Relaxed point defects in PbTi3O7 (P21/m)

Each is one defect in a periodic cell, named by the atoms that it adds and removes. Nearby atoms may have rearranged, and its site needn't be the most stable one. Unless it was free, the lattice is the bulk crystal's, which may come from another functional.

One O vacancy (O55Pb8Ti24), relaxed in r2SCAN:
87
Lattice="6.6078 -7.6103 -0.0034 6.6078 7.6103 -0.0034 -1.5286 0 10.647" pbc="T T T"
O 7.655 -4.798 0.564
O 7.629 -0.953 0.58
O 1.049 -0.91 0.568
O 7.63 2.855 0.581
O 2.988 -2.854 0.767
O 9.595 -2.855 0.763
O 3.114 0.952 0.784
O 9.641 0.951 0.775
Ti 2.826 -0.97 1.094
Ti 9.408 -0.942 1.087
Ti 9.411 2.844 1.087
Ti 2.822 2.871 1.1
Pb 6.266 0.95 1.358
Pb 6.414 -6.66 1.59
Pb 6.435 -2.857 1.604
Pb 6.435 4.758 1.602
O 4.692 -4.737 1.86
O 4.694 -1.034 1.87
O 11.299 -0.971 1.855
O 4.694 2.935 1.869
O 9.052 -0.964 3.035
O 2.438 -0.942 3.033
O 2.437 2.843 3.032
O 9.052 2.866 3.036
Ti 4.411 -4.755 3.664
Ti 4.436 -0.957 3.674
Ti 11.019 -0.958 3.659
Ti 4.437 2.851 3.673
O 6.342 -4.75 3.942
O 6.341 6.649 3.939
O 6.339 -0.971 3.957
O 6.338 2.87 3.956
O 4.335 -2.858 4.087
O 4.333 0.948 4.072
O 10.943 0.949 4.065
O 4.335 4.755 4.084
Ti 7.977 -4.74 4.624
Ti 1.368 -0.968 4.624
Ti 7.977 -0.945 4.63
Ti 7.976 2.847 4.63
O 8.24 -2.851 5.098
O 1.615 0.951 5.099
O 8.237 0.952 5.098
O 8.238 4.754 5.1
O 3.458 -4.76 5.546
O 3.457 -0.951 5.543
O 10.068 -0.948 5.542
O 3.459 2.852 5.542
Ti 3.715 -2.854 6.018
Ti 3.715 0.952 6.006
Ti 10.321 0.952 6.008
Ti 3.716 4.758 6.017
O 7.359 -4.755 6.561
O 0.75 -0.95 6.564
O 7.363 -0.947 6.566
O 7.363 2.852 6.568
O 5.362 -6.656 6.682
O 5.35 -2.851 6.704
O 5.346 0.953 6.707
O 5.352 4.756 6.703
Ti 0.667 0.952 6.925
Ti 7.27 -2.841 6.986
Ti 7.273 0.952 6.991
Ti 7.271 4.747 6.987
O 2.649 -2.866 7.612
O 9.257 -2.841 7.607
O 2.642 0.954 7.6
O 9.255 0.951 7.606
O 7.008 -2.898 8.782
O 0.375 0.946 8.778
O 6.987 0.949 8.789
O 7.006 4.8 8.785
Pb 5.237 -4.701 9.039
Pb 5.239 6.608 9.038
Pb 5.147 -0.83 9.098
Pb 5.159 2.74 9.099
Ti 2.104 0.958 9.526
Ti 2.262 -2.865 9.562
Ti 8.869 -2.836 9.559
Ti 8.889 0.953 9.566
O 8.682 -0.954 9.859
O 2.148 -0.928 9.877
O 2.147 2.831 9.875
O 8.681 2.857 9.859
O 4.065 -2.848 10.063
O 10.668 0.952 10.051
O 4.063 4.751 10.06

One O vacancy (O55Pb8Ti24, charge +1, atomic moments summing to 0.5 μB), loosely relaxed in r2SCAN:
87
Lattice="6.6078 -7.6103 -0.0034 6.6078 7.6103 -0.0034 -1.5286 0 10.647" pbc="T T T"
O 7.657 -4.794 0.56
O 7.641 -0.96 0.604
O 1.05 -0.915 0.564
O 7.642 2.862 0.606
O 9.616 -2.867 0.757
O 3.008 -2.845 0.761
O 3.09 0.95 0.762
O 9.647 0.949 0.783
Ti 2.826 -0.96 1.091
Ti 9.435 -0.95 1.088
Ti 9.437 2.847 1.087
Ti 2.825 2.856 1.093
Pb 6.315 0.95 1.43
Pb 6.42 -6.661 1.591
Pb 6.433 -2.87 1.618
Pb 6.433 4.771 1.62
O 4.699 -4.733 1.866
O 4.698 -1.003 1.869
O 11.305 -0.975 1.862
O 4.697 2.902 1.868
O 9.057 -0.962 3.039
O 2.438 -0.947 3.031
O 2.437 2.846 3.03
O 9.057 2.863 3.039
Ti 4.414 -4.757 3.672
Ti 4.426 -0.958 3.674
Ti 11.022 -0.958 3.667
Ti 4.426 2.851 3.674
O 6.345 -4.749 3.937
O 6.348 -0.93 3.923
O 6.347 2.829 3.922
O 6.342 6.649 3.936
O 4.346 -2.853 4.099
O 4.329 0.947 4.077
O 10.946 0.948 4.069
O 4.345 4.748 4.097
Ti 7.98 -4.734 4.617
Ti 1.369 -0.974 4.618
Ti 7.979 -0.939 4.622
Ti 7.977 2.843 4.622
O 8.225 -2.846 5.101
O 1.6 0.952 5.105
O 8.249 0.953 5.099
O 8.224 4.751 5.102
O 10.065 -0.955 5.546
O 3.443 -0.949 5.543
O 3.444 2.85 5.543
O 3.457 -4.755 5.55
Ti 3.707 -2.848 6.023
Ti 3.719 0.952 6.014
Ti 10.307 0.951 6.006
Ti 3.707 4.75 6.022
O 7.338 -4.747 6.561
O 0.729 -0.953 6.564
O 7.347 -0.945 6.562
O 7.346 2.856 6.563
O 5.357 -6.656 6.683
O 5.331 -2.822 6.742
O 5.346 0.953 6.703
O 5.333 4.729 6.74
Ti 0.643 0.955 6.884
Ti 7.265 -2.836 6.978
Ti 7.272 0.955 6.983
Ti 7.265 4.747 6.978
O 2.623 -2.851 7.61
O 9.231 -2.855 7.606
O 2.624 0.953 7.613
O 9.259 0.953 7.604
O 6.969 -2.804 8.795
O 0.346 0.949 8.776
O 7.007 0.95 8.781
O 6.968 4.712 8.796
Pb 5.219 -4.74 9.038
Pb 5.22 6.646 9.039
Pb 5.271 -0.951 9.093
Pb 5.275 2.858 9.093
Ti 2.038 0.955 9.48
Ti 2.264 -2.856 9.565
Ti 8.872 -2.846 9.562
Ti 8.885 0.954 9.566
O 8.688 -0.953 9.861
O 2.15 -0.922 9.854
O 2.15 2.825 9.853
O 8.686 2.857 9.861
O 4.071 -2.86 10.046
O 10.675 0.953 10.047
O 4.071 4.763 10.045

One O vacancy (O55Pb8Ti24, charge +2), loosely relaxed in HSE06:
87
Lattice="6.6078 -7.6103 -0.0034 6.6078 7.6103 -0.0034 -1.5286 0 10.647" pbc="T T T"
O 7.669 -4.754 0.574
O 1.061 -0.949 0.579
O 7.646 -0.931 0.642
O 7.645 2.837 0.646
O 9.66 -2.878 0.74
O 3.049 -2.826 0.742
O 3.005 0.954 0.719
O 9.651 0.953 0.771
Ti 9.445 -0.953 1.069
Ti 2.824 -0.936 1.087
Ti 2.821 2.842 1.089
Ti 9.447 2.859 1.067
Pb 6.402 -6.658 1.568
Pb 6.397 -2.859 1.6
Pb 6.398 4.771 1.599
O 4.677 -4.741 1.888
O 11.286 -0.969 1.885
O 4.703 -0.886 1.896
O 4.703 2.783 1.897
Pb 6.539 0.964 1.952
O 2.454 -0.953 3.034
O 9.059 -0.942 3.048
O 2.454 2.865 3.034
O 9.057 2.852 3.047
Ti 4.408 -4.757 3.679
Ti 4.403 -0.95 3.677
Ti 11.016 -0.947 3.675
Ti 4.4 2.858 3.678
O 6.353 -4.743 3.917
O 6.375 -0.879 3.913
O 6.373 2.784 3.911
O 6.354 6.651 3.917
O 4.363 -2.837 4.103
O 4.336 0.953 4.115
O 10.952 0.954 4.08
O 4.363 4.745 4.103
Ti 7.963 -4.733 4.601
Ti 1.357 -0.976 4.602
Ti 7.99 -0.953 4.628
Ti 7.99 2.854 4.627
O 8.208 -2.851 5.089
O 1.571 0.949 5.095
O 8.251 0.95 5.103
O 8.205 4.751 5.088
O 3.459 -4.748 5.546
O 10.068 -0.96 5.544
O 3.439 -0.947 5.548
O 3.438 2.847 5.548
Ti 3.72 -2.839 6.024
Ti 3.725 0.949 6.029
Ti 10.295 0.951 6.005
Ti 3.72 4.74 6.025
O 7.314 -4.755 6.534
O 0.706 -0.961 6.538
O 7.335 -0.957 6.551
O 7.333 2.852 6.551
O 5.338 -6.663 6.671
O 5.326 0.946 6.718
O 5.319 -2.823 6.751
Ti 0.607 0.948 6.822
O 5.319 4.717 6.751
Ti 7.275 -2.848 6.951
Ti 7.268 0.948 6.971
Ti 7.274 4.745 6.952
O 9.207 -2.874 7.587
O 2.599 -2.847 7.59
O 2.581 0.946 7.62
O 9.248 0.948 7.587
O 0.287 0.948 8.738
O 6.979 -2.799 8.77
O 7.019 0.952 8.754
O 6.98 4.707 8.771
Pb 5.202 -4.752 9.039
Pb 5.201 6.651 9.04
Pb 5.403 -1.064 9.091
Pb 5.405 2.968 9.092
Ti 1.919 0.953 9.418
Ti 8.888 -2.87 9.556
Ti 2.282 -2.835 9.558
Ti 8.868 0.951 9.559
O 2.169 -0.891 9.845
O 2.164 2.797 9.843
O 8.675 -0.961 9.864
O 8.674 2.863 9.865
O 4.066 -2.865 10.013
O 10.652 0.95 10.025
O 4.065 4.764 10.013

One O vacancy (O55Pb8Ti24, charge +1, atomic moments summing to 0.5 μB), loosely relaxed in HSE06:
87
Lattice="6.6078 -7.6103 -0.0034 6.6078 7.6103 -0.0034 -1.5286 0 10.647" pbc="T T T"
O 7.669 -4.784 0.58
O 7.652 -0.956 0.614
O 1.061 -0.921 0.583
O 7.651 2.862 0.615
O 9.625 -2.865 0.744
O 3.018 -2.839 0.746
O 3.087 0.953 0.751
O 9.646 0.953 0.771
Ti 2.824 -0.957 1.096
Ti 9.432 -0.946 1.09
Ti 2.824 2.861 1.098
Ti 9.433 2.85 1.089
Pb 6.293 0.952 1.43
Pb 6.396 -6.659 1.58
Pb 6.405 -2.863 1.611
Pb 6.405 4.765 1.611
O 4.683 -4.734 1.89
O 4.685 -0.992 1.896
O 11.29 -0.977 1.887
O 4.684 2.893 1.896
O 9.066 -0.957 3.048
O 2.446 -0.942 3.04
O 2.445 2.851 3.04
O 9.066 2.871 3.048
Ti 4.409 -4.752 3.682
Ti 11.017 -0.952 3.679
Ti 4.425 -0.948 3.687
Ti 4.425 2.855 3.687
O 6.354 -4.742 3.933
O 6.355 -0.932 3.93
O 6.355 2.842 3.929
O 6.353 6.651 3.934
O 4.353 -2.845 4.109
O 4.334 0.955 4.102
O 10.953 0.955 4.084
O 4.352 4.754 4.108
Ti 7.969 -4.734 4.612
Ti 1.362 -0.975 4.615
Ti 7.97 -0.941 4.615
Ti 7.97 2.844 4.615
O 8.219 -2.849 5.094
O 1.589 0.95 5.108
O 8.241 0.951 5.101
O 8.218 4.751 5.095
O 10.076 -0.953 5.549
O 3.452 -0.948 5.548
O 3.451 2.849 5.548
O 3.468 -4.755 5.552
Ti 3.719 -2.849 6.025
Ti 3.725 0.95 6.025
Ti 10.315 0.951 6.012
Ti 3.718 4.75 6.025
O 7.331 -4.757 6.55
O 7.342 -0.952 6.55
O 7.34 2.848 6.55
O 0.724 -0.958 6.553
O 5.348 -6.662 6.69
O 5.326 -2.834 6.738
O 5.332 0.947 6.713
O 5.325 4.729 6.737
Ti 0.639 0.948 6.868
Ti 7.273 -2.842 6.962
Ti 7.274 0.949 6.975
Ti 7.272 4.74 6.962
O 2.616 -2.858 7.598
O 9.224 -2.862 7.595
O 2.612 0.947 7.617
O 9.25 0.948 7.593
O 6.991 -2.814 8.764
O 0.348 0.95 8.755
O 7.014 0.952 8.76
O 6.991 4.723 8.766
Pb 5.236 -4.736 9.053
Pb 5.314 -0.98 9.092
Pb 5.317 2.883 9.091
Pb 5.235 6.637 9.053
Ti 2.008 0.954 9.469
Ti 2.271 -2.855 9.559
Ti 8.878 -2.849 9.556
Ti 8.882 0.952 9.562
O 8.687 -0.957 9.873
O 2.146 -0.915 9.86
O 2.14 2.817 9.858
O 8.686 2.858 9.873
O 4.063 -2.856 10.028
O 10.659 0.949 10.031
O 4.062 4.754 10.028

One O vacancy (O55Pb8Ti24), loosely relaxed in HSE06:
87
Lattice="6.6078 -7.6103 -0.0034 6.6078 7.6103 -0.0034 -1.5286 0 10.647" pbc="T T T"
O 7.671 -4.795 0.577
O 1.061 -0.91 0.58
O 7.642 -0.945 0.598
O 7.641 2.853 0.596
O 2.993 -2.851 0.754
O 9.602 -2.856 0.751
O 3.112 0.952 0.774
O 9.644 0.952 0.766
Ti 2.824 -0.97 1.099
Ti 9.408 -0.942 1.089
Ti 9.408 2.845 1.088
Ti 2.825 2.873 1.103
Pb 6.249 0.953 1.342
Pb 6.391 -6.659 1.579
Pb 6.41 -2.849 1.597
Pb 6.41 4.751 1.598
O 4.677 -4.737 1.884
O 4.681 -1.025 1.896
O 11.286 -0.974 1.881
O 4.682 2.928 1.895
O 9.059 -0.957 3.044
O 2.447 -0.938 3.041
O 2.446 2.847 3.039
O 9.06 2.869 3.044
Ti 4.408 -4.75 3.674
Ti 11.016 -0.953 3.67
Ti 4.433 -0.95 3.685
Ti 4.436 2.858 3.685
O 6.351 -4.746 3.939
O 6.351 6.654 3.939
O 6.344 -0.965 3.959
O 6.347 2.873 3.958
O 4.341 -2.852 4.097
O 4.339 0.956 4.09
O 10.949 0.955 4.078
O 4.341 4.762 4.097
Ti 7.968 -4.739 4.616
Ti 1.362 -0.968 4.618
Ti 7.966 -0.945 4.623
Ti 7.969 2.848 4.624
O 8.231 -2.853 5.095
O 1.607 0.951 5.101
O 8.229 0.951 5.097
O 8.231 4.755 5.096
O 3.467 -4.761 5.547
O 3.467 -0.95 5.546
O 10.074 -0.948 5.543
O 3.466 2.851 5.544
Ti 3.725 -2.856 6.022
Ti 3.722 0.95 6.017
Ti 10.329 0.95 6.015
Ti 3.724 4.757 6.021
O 7.353 -4.763 6.546
O 0.744 -0.952 6.549
O 7.357 -0.952 6.555
O 7.356 2.848 6.554
O 5.354 -6.661 6.685
O 5.343 -2.859 6.703
O 5.335 0.948 6.709
O 5.342 4.755 6.701
Ti 0.669 0.948 6.915
Ti 7.274 -2.845 6.975
Ti 7.274 0.948 6.982
Ti 7.272 4.743 6.974
O 2.641 -2.87 7.6
O 9.252 -2.845 7.596
O 2.633 0.948 7.601
O 9.245 0.947 7.595
O 7.026 -2.903 8.755
O 0.396 0.949 8.757
O 6.999 0.951 8.764
O 7.021 4.807 8.756
Pb 5.259 -4.698 9.044
Pb 5.26 6.603 9.042
Pb 5.168 -0.813 9.118
Pb 5.178 2.722 9.114
Ti 2.102 0.956 9.529
Ti 2.262 -2.868 9.555
Ti 8.874 -2.837 9.553
Ti 8.889 0.952 9.561
O 8.679 -0.957 9.869
O 2.142 -0.926 9.885
O 2.141 2.825 9.882
O 8.678 2.856 9.869
O 4.05 -2.848 10.05
O 10.654 0.948 10.038
O 4.053 4.746 10.048
